Relaxed crystal structures

Pt5PbSi (P4/mmm), relaxed in PBEsol:
{"group": "P4/mmm", "cell": {"a": 3.98, "c": 7.155}, "sites": [["Pt", "1a", 0, 0, 0], ["Pt", "4i", 0, 0.5, 0.3018], ["Pb", "1c", 0.5, 0.5, 0], ["Si", "1b", 0, 0, 0.5]]}

MgPt5Sb (P4/mmm), relaxed in r2SCAN:
{"group": "P4/mmm", "cell": {"a": 3.955, "c": 7.584}, "sites": [["Pt", "1a", 0, 0, 0], ["Pt", "4i", 0, 0.5, 0.2595], ["Mg", "1c", 0.5, 0.5, 0], ["Sb", "1b", 0, 0, 0.5]]}
